Relaxed point defects in ZrS2 (P-3m1)

Each is one defect in a periodic cell, named by the atoms that it adds and removes. Nearby atoms may have rearranged, and its site needn't be the most stable one. Unless it was free, the lattice is the bulk crystal's, which may come from another functional.

Cr in place of one Zr atom (CrS36Zr17, atomic moments summing to 2 μB), loosely relaxed in r2SCAN+rVV10:
54
Lattice="11.0232 0 0 5.5116 9.5464 0 0 0 11.7226" pbc="T T T"
Cr 0.01 0.005 0.011
Zr 7.403 0.001 0.011
Zr 3.704 6.407 0.02
Zr 7.335 6.408 0.011
Zr 11.015 6.358 0.055
S 11.021 2.013 1.37
S 3.689 2.128 1.426
S 7.345 2.138 1.43
S 5.52 5.294 1.443
S 12.875 5.286 1.442
S 7.26 8.536 1.393
S 11.023 8.505 1.443
S 14.789 8.541 1.403
S 9.174 5.289 1.452
S 1.835 1.06 4.41
S 5.515 1.068 4.42
S 9.187 1.061 4.419
S 3.681 4.24 4.422
S 7.345 4.238 4.418
S 11.024 4.235 4.409
S 5.513 7.424 4.419
S 9.181 7.426 4.414
S 12.869 7.428 4.411
Zr 11.024 6.364 5.85
Zr 0.002 0.001 5.862
Zr 3.676 0.003 5.858
Zr 7.35 0 5.863
Zr 1.838 3.182 5.86
Zr 5.517 3.182 5.872
Zr 9.184 3.184 5.861
Zr 3.676 6.363 5.861
Zr 7.348 6.358 5.864
S 3.671 2.12 7.311
S 7.354 2.118 7.312
S 11.024 2.124 7.305
S 5.51 5.308 7.316
S 9.194 5.307 7.302
S 12.858 5.303 7.301
S 7.353 8.484 7.302
S 11.021 8.481 7.3
S 14.701 8.486 7.306
S 1.751 1.003 10.323
S 5.518 1.046 10.28
S 9.285 1.007 10.33
S 3.67 4.26 10.274
S 7.362 4.254 10.267
S 11.031 4.252 10.283
S 9.198 7.415 10.291
S 12.855 7.417 10.308
S 5.522 7.534 10.345
Zr 3.633 0.004 11.711
Zr 1.83 3.142 11.697
Zr 9.203 3.142 11.701
Zr 5.522 3.19 11.676

Cr in place of one Zr atom (CrS36Zr17, charge -2, atomic moments summing to 3.3 μB), relaxed in r2SCAN+rVV10:
54
Lattice="11.0232 0 0 5.5116 9.5464 0 0 0 11.7226" pbc="T T T"
Zr 3.617 0.002 0
Zr 7.415 0.007 0
Zr 9.214 3.137 0.001
Zr 3.718 6.409 0.002
Zr 7.323 6.406 -0.001
Zr 11.031 6.366 0.064
S 11.028 2.029 1.39
S 3.692 2.129 1.428
S 7.337 2.132 1.428
S 5.518 5.286 1.433
S 9.173 5.294 1.442
S 12.882 5.291 1.441
S 7.27 8.53 1.392
S 11.027 8.507 1.44
S 14.785 8.532 1.395
S 1.841 1.072 4.412
S 5.512 1.077 4.411
S 9.185 1.072 4.414
S 3.68 4.25 4.415
S 7.347 4.252 4.409
S 11.022 4.251 4.409
S 5.514 7.436 4.413
S 9.182 7.438 4.409
S 12.865 7.441 4.406
Zr 0.003 0.001 5.862
Zr 3.677 0.002 5.862
Zr 7.348 0.003 5.861
Zr 1.837 3.181 5.862
Zr 5.518 3.182 5.869
Zr 9.184 3.182 5.862
Zr 3.676 6.365 5.861
Zr 7.348 6.36 5.862
Zr 11.026 6.365 5.855
S 3.677 2.111 7.316
S 7.354 2.108 7.321
S 11.022 2.113 7.31
S 5.511 5.294 7.318
S 9.192 5.295 7.31
S 12.86 5.294 7.31
S 7.354 8.472 7.309
S 11.025 8.472 7.311
S 14.697 8.476 7.308
S 1.758 1.013 10.321
S 5.516 1.044 10.28
S 9.274 1.017 10.326
S 3.664 4.255 10.276
S 7.365 4.252 10.278
S 11.028 4.252 10.297
S 9.197 7.421 10.3
S 12.859 7.42 10.303
S 5.517 7.519 10.325
Cr 0.004 0 11.721
Zr 1.816 3.131 11.719
Zr 5.511 3.181 11.658

Cr in place of one Zr atom (CrS36Zr17, charge -1, atomic moments summing to 2.7 μB), relaxed in r2SCAN+rVV10:
54
Lattice="11.0232 0 0 5.5116 9.5464 0 0 0 11.7226" pbc="T T T"
Cr 0.004 0 0.002
Zr 3.706 6.411 0.002
Zr 7.333 6.409 0
Zr 12.919 9.544 0.001
Zr 11.025 6.364 0.067
S 11.025 2.029 1.396
S 3.685 2.126 1.418
S 7.346 2.13 1.423
S 5.519 5.294 1.428
S 12.877 5.296 1.449
S 7.27 8.529 1.397
S 11.028 8.502 1.45
S 14.784 8.532 1.4
S 9.18 5.298 1.454
S 1.844 1.061 4.424
S 5.513 1.067 4.416
S 9.182 1.064 4.423
S 3.682 4.238 4.424
S 7.347 4.24 4.415
S 11.021 4.242 4.417
S 5.516 7.422 4.422
S 9.183 7.425 4.415
S 12.863 7.429 4.417
Zr 0.001 0.001 5.861
Zr 7.344 0.003 5.862
Zr 1.837 3.183 5.862
Zr 5.52 3.18 5.867
Zr 9.182 3.185 5.863
Zr 3.677 6.364 5.861
Zr 7.352 6.357 5.86
Zr 11.023 6.366 5.856
Zr 9.194 9.545 5.86
S 3.677 2.121 7.305
S 7.355 2.119 7.312
S 11.02 2.125 7.301
S 5.514 5.304 7.307
S 9.192 5.306 7.305
S 12.858 5.307 7.301
S 7.355 8.481 7.297
S 11.026 8.481 7.306
S 14.693 8.486 7.299
S 1.761 1.015 10.327
S 5.516 1.043 10.277
S 9.272 1.019 10.331
S 3.663 4.254 10.275
S 7.366 4.251 10.272
S 11.026 4.264 10.287
S 9.204 7.413 10.29
S 12.852 7.415 10.297
S 5.519 7.516 10.331
Zr 9.22 3.144 11.721
Zr 12.83 3.141 11.719
Zr 5.517 3.186 11.657
Zr 9.136 9.538 11.72

Cr in place of one Zr atom (CrS36Zr17, charge +1, atomic moments summing to 1.3 μB), loosely relaxed in r2SCAN+rVV10:
54
Lattice="11.0232 0 0 5.5116 9.5464 0 0 0 11.7226" pbc="T T T"
Cr 0.009 0.006 0.006
Zr 3.705 6.407 0.019
Zr 7.335 6.389 0.019
Zr 12.892 9.543 0.002
Zr 11.018 6.363 0.058
S 11.015 1.999 1.373
S 3.691 2.134 1.428
S 7.354 2.128 1.427
S 5.517 5.279 1.442
S 12.881 5.287 1.445
S 7.256 8.542 1.376
S 14.798 8.55 1.394
S 9.173 5.293 1.463
S 11.023 8.508 1.457
S 1.837 1.056 4.412
S 5.517 1.066 4.418
S 9.184 1.06 4.415
S 3.681 4.241 4.424
S 7.348 4.238 4.417
S 11.02 4.236 4.411
S 5.515 7.425 4.416
S 9.182 7.426 4.41
S 12.869 7.431 4.411
Zr 0.001 0 5.862
Zr 3.679 0.003 5.856
Zr 7.348 0 5.866
Zr 1.837 3.18 5.86
Zr 5.518 3.181 5.872
Zr 9.186 3.183 5.863
Zr 3.678 6.367 5.863
Zr 7.347 6.36 5.86
Zr 11.025 6.366 5.851
S 3.673 2.119 7.311
S 7.356 2.118 7.317
S 11.021 2.122 7.307
S 5.514 5.308 7.315
S 9.191 5.308 7.303
S 12.859 5.304 7.3
S 7.355 8.485 7.306
S 11.022 8.482 7.304
S 14.699 8.491 7.311
S 1.744 0.994 10.327
S 5.52 1.043 10.264
S 9.29 1.006 10.343
S 3.661 4.256 10.272
S 7.365 4.254 10.257
S 11.031 4.265 10.283
S 9.187 7.422 10.295
S 12.855 7.411 10.301
S 5.527 7.546 10.347
Zr 3.654 0.008 11.718
Zr 1.823 3.14 11.7
Zr 5.52 3.185 11.669
Zr 9.202 3.161 11.697

Fe in place of one Zr atom (FeS36Zr17, charge -2, atomic moments summing to 3.8 μB), loosely relaxed in r2SCAN+rVV10:
54
Lattice="11.0232 0 0 5.5116 9.5464 0 0 0 11.7226" pbc="T T T"
Fe 0.005 0.001 -0.001
Zr 9.234 3.126 0.02
Zr 3.72 6.434 0.003
Zr 12.928 9.542 0.021
Zr 11.029 6.353 0.073
S 3.696 2.131 1.432
S 7.329 2.136 1.435
S 11.026 2.082 1.431
S 5.518 5.293 1.435
S 9.165 5.303 1.442
S 12.888 5.288 1.438
S 7.304 8.517 1.395
S 11.014 8.502 1.441
S 14.733 8.51 1.431
S 1.844 1.065 4.422
S 5.517 1.072 4.423
S 9.188 1.065 4.42
S 3.685 4.235 4.42
S 7.348 4.235 4.412
S 11.022 4.234 4.411
S 5.516 7.419 4.419
S 9.186 7.421 4.415
S 12.871 7.426 4.419
Zr 11.024 6.358 5.846
Zr 0.002 0.001 5.861
Zr 3.677 -0.001 5.86
Zr 7.349 0.004 5.862
Zr 5.519 3.188 5.877
Zr 9.182 3.188 5.862
Zr 12.859 3.189 5.861
Zr 3.68 6.356 5.862
Zr 7.352 6.354 5.861
S 3.671 2.124 7.304
S 7.351 2.124 7.313
S 11.02 2.129 7.303
S 5.513 5.31 7.315
S 9.19 5.311 7.308
S 12.855 5.309 7.304
S 7.35 8.479 7.301
S 11.021 8.476 7.299
S 14.694 8.481 7.299
S 1.81 1.038 10.289
S 5.53 1.046 10.278
S 9.24 1.032 10.325
S 7.373 4.243 10.281
S 11.028 4.249 10.289
S 3.656 4.26 10.281
S 9.21 7.417 10.29
S 12.848 7.418 10.297
S 5.519 7.465 10.288
Zr 5.51 3.191 11.65
Zr 3.615 0.012 11.702
Zr 1.807 3.111 11.719
Zr 7.307 6.42 11.703

Fe in place of one Zr atom (FeS36Zr17, atomic moments summing to 3.7 μB), loosely relaxed in r2SCAN+rVV10:
54
Lattice="11.0232 0 0 5.5116 9.5464 0 0 0 11.7226" pbc="T T T"
Fe 0.01 0.007 0.014
Zr 12.845 3.16 0.002
Zr 11.049 6.359 0.03
Zr 7.38 6.396 0.14
Zr 9.178 9.506 0.138
S 10.999 1.947 1.318
S 14.848 8.595 1.321
S 7.366 2.118 1.367
S 9.22 5.227 1.444
S 11.112 8.498 1.445
S 3.676 2.152 1.462
S 5.487 5.294 1.462
S 12.88 5.301 1.453
S 7.342 8.494 1.516
S 1.841 1.058 4.421
S 5.508 1.068 4.419
S 9.186 1.059 4.411
S 3.68 4.238 4.425
S 7.342 4.241 4.417
S 11.026 4.234 4.407
S 5.516 7.422 4.422
S 9.181 7.425 4.42
S 12.869 7.426 4.406
Zr 11.027 6.362 5.848
Zr 0.001 0 5.861
Zr 3.678 -0.001 5.867
Zr 7.347 0.002 5.854
Zr 1.838 3.179 5.862
Zr 5.515 3.181 5.873
Zr 9.183 3.182 5.851
Zr 3.677 6.363 5.86
Zr 7.349 6.358 5.87
S 3.672 2.121 7.315
S 7.355 2.117 7.306
S 11.02 2.124 7.3
S 5.509 5.307 7.316
S 9.196 5.301 7.3
S 12.86 5.303 7.297
S 7.352 8.483 7.308
S 11.029 8.478 7.301
S 14.695 8.486 7.299
S 9.206 1.052 10.208
S 5.434 1.054 10.279
S 3.663 4.247 10.266
S 7.317 4.318 10.274
S 11.059 4.255 10.265
S 12.87 7.396 10.266
S 1.694 0.951 10.406
S 9.174 7.434 10.357
S 5.547 7.597 10.402
Zr 7.371 0.047 11.583
Zr 9.153 3.157 11.574
Zr 5.488 3.193 11.701
Zr 3.709 6.396 11.717

Fe in place of one Zr atom (FeS36Zr17, charge +2, atomic moments summing to 2.3 μB), loosely relaxed in r2SCAN+rVV10:
54
Lattice="11.0232 0 0 5.5116 9.5464 0 0 0 11.7226" pbc="T T T"
Zr 3.686 0.005 0.009
Zr 1.854 3.184 0.001
Zr 11.024 6.364 0.009
Fe 0.018 0.019 0.098
Zr 5.522 3.178 0.058
S 11.031 1.939 1.393
S 5.521 5.317 1.446
S 9.181 5.293 1.446
S 12.877 5.302 1.449
S 7.201 8.578 1.4
S 14.857 8.576 1.389
S 3.675 2.119 1.463
S 7.371 2.119 1.458
S 11.037 8.498 1.454
S 1.83 1.057 4.406
S 5.509 1.066 4.416
S 9.191 1.054 4.404
S 3.675 4.241 4.413
S 7.341 4.239 4.419
S 11.026 4.226 4.373
S 5.507 7.429 4.402
S 9.172 7.431 4.376
S 12.873 7.428 4.377
Zr 9.193 3.179 5.845
Zr 7.347 6.374 5.849
Zr 11.021 6.362 5.807
Zr 14.695 6.367 5.848
Zr 9.18 9.541 5.85
Zr 12.863 9.541 5.846
Zr 5.504 3.183 5.874
Zr 12.856 3.182 5.85
Zr 5.51 9.543 5.863
S 3.655 2.111 7.311
S 7.359 2.115 7.303
S 11.025 2.118 7.304
S 5.51 5.322 7.311
S 9.194 5.312 7.277
S 12.847 5.312 7.28
S 7.345 8.491 7.307
S 11.022 8.47 7.279
S 14.696 8.485 7.304
S 5.512 1.055 10.29
S 3.681 4.234 10.29
S 7.356 4.243 10.283
S 11.033 4.225 10.294
S 9.182 7.439 10.292
S 12.877 7.436 10.293
S 1.681 0.965 10.376
S 9.354 0.967 10.36
S 5.52 7.599 10.36
Zr 7.359 0.016 11.718
Zr 9.179 3.175 11.706
Zr 3.694 6.37 11.711
Zr 7.345 6.37 11.708

Fe in place of one Zr atom (FeS36Zr17, charge -1, atomic moments summing to 4.5 μB), relaxed in r2SCAN+rVV10:
54
Lattice="11.0232 0 0 5.5116 9.5464 0 0 0 11.7226" pbc="T T T"
Fe 0.004 0 -0.001
Zr 7.403 0.001 0.005
Zr 9.214 3.13 0.002
Zr 3.706 6.408 0.008
Zr 11.025 6.36 0.058
S 3.695 2.131 1.428
S 7.337 2.129 1.434
S 11.03 2.05 1.407
S 5.516 5.291 1.438
S 9.173 5.294 1.442
S 12.881 5.291 1.445
S 7.293 8.521 1.406
S 11.025 8.506 1.445
S 14.754 8.515 1.416
S 1.841 1.062 4.42
S 5.513 1.068 4.42
S 9.185 1.063 4.422
S 3.68 4.238 4.424
S 7.348 4.239 4.418
S 11.023 4.238 4.417
S 5.514 7.425 4.419
S 9.182 7.426 4.417
S 12.865 7.428 4.416
Zr 0.002 0.001 5.861
Zr 3.678 0.002 5.86
Zr 7.348 0.002 5.862
Zr 1.837 3.182 5.864
Zr 5.518 3.183 5.871
Zr 9.184 3.184 5.863
Zr 3.678 6.364 5.859
Zr 7.348 6.358 5.86
Zr 11.025 6.364 5.852
S 3.676 2.122 7.307
S 7.354 2.119 7.311
S 11.022 2.123 7.304
S 5.512 5.306 7.309
S 9.191 5.306 7.301
S 12.861 5.306 7.3
S 7.353 8.482 7.299
S 11.025 8.481 7.3
S 14.697 8.486 7.3
S 1.789 1.031 10.306
S 5.52 1.046 10.278
S 9.25 1.025 10.312
S 3.665 4.257 10.274
S 7.368 4.252 10.275
S 11.025 4.253 10.292
S 9.198 7.417 10.293
S 12.855 7.418 10.297
S 5.513 7.496 10.311
Zr 3.631 0.004 11.718
Zr 1.821 3.137 11.715
Zr 5.519 3.192 11.665
Zr 7.319 6.412 11.721

Fe in place of one Zr atom (FeS36Zr17, charge +1, atomic moments summing to 2.9 μB), relaxed in r2SCAN+rVV10:
54
Lattice="11.0232 0 0 5.5116 9.5464 0 0 0 11.7226" pbc="T T T"
Zr 3.679 0.005 0.008
Fe 11.03 0.014 0.027
Zr 5.517 3.185 0.009
Zr 3.685 6.375 0
Zr 7.345 6.377 0.01
Zr 11.026 6.364 0.006
S 11.026 1.936 1.356
S 3.675 2.124 1.44
S 7.364 2.118 1.432
S 5.512 5.308 1.44
S 9.184 5.29 1.443
S 12.875 5.297 1.445
S 11.034 8.498 1.448
S 7.198 8.58 1.378
S 14.859 8.581 1.368
S 1.837 1.059 4.414
S 5.512 1.07 4.425
S 9.187 1.058 4.413
S 3.683 4.238 4.425
S 7.34 4.238 4.426
S 11.024 4.228 4.396
S 5.513 7.423 4.416
S 9.175 7.429 4.398
S 12.872 7.429 4.399
Zr 11.024 6.362 5.832
Zr 1.838 3.18 5.859
Zr 5.511 3.181 5.883
Zr 9.189 3.18 5.855
Zr 3.676 6.363 5.86
Zr 7.348 6.364 5.863
Zr 5.513 9.544 5.862
Zr 9.185 9.545 5.858
Zr 12.864 9.545 5.858
S 3.665 2.113 7.319
S 7.361 2.115 7.317
S 11.024 2.121 7.304
S 5.513 5.314 7.32
S 9.197 5.306 7.292
S 12.852 5.306 7.292
S 7.352 8.485 7.306
S 11.024 8.473 7.291
S 14.697 8.484 7.305
S 5.512 1.054 10.277
S 3.675 4.247 10.275
S 11.032 4.237 10.288
S 7.356 4.253 10.275
S 9.18 7.435 10.3
S 12.872 7.431 10.291
S 1.679 0.964 10.365
S 9.354 0.965 10.355
S 5.519 7.609 10.369
Zr 7.353 0.006 11.716
Zr 1.849 3.184 11.713
Zr 9.184 3.176 11.701
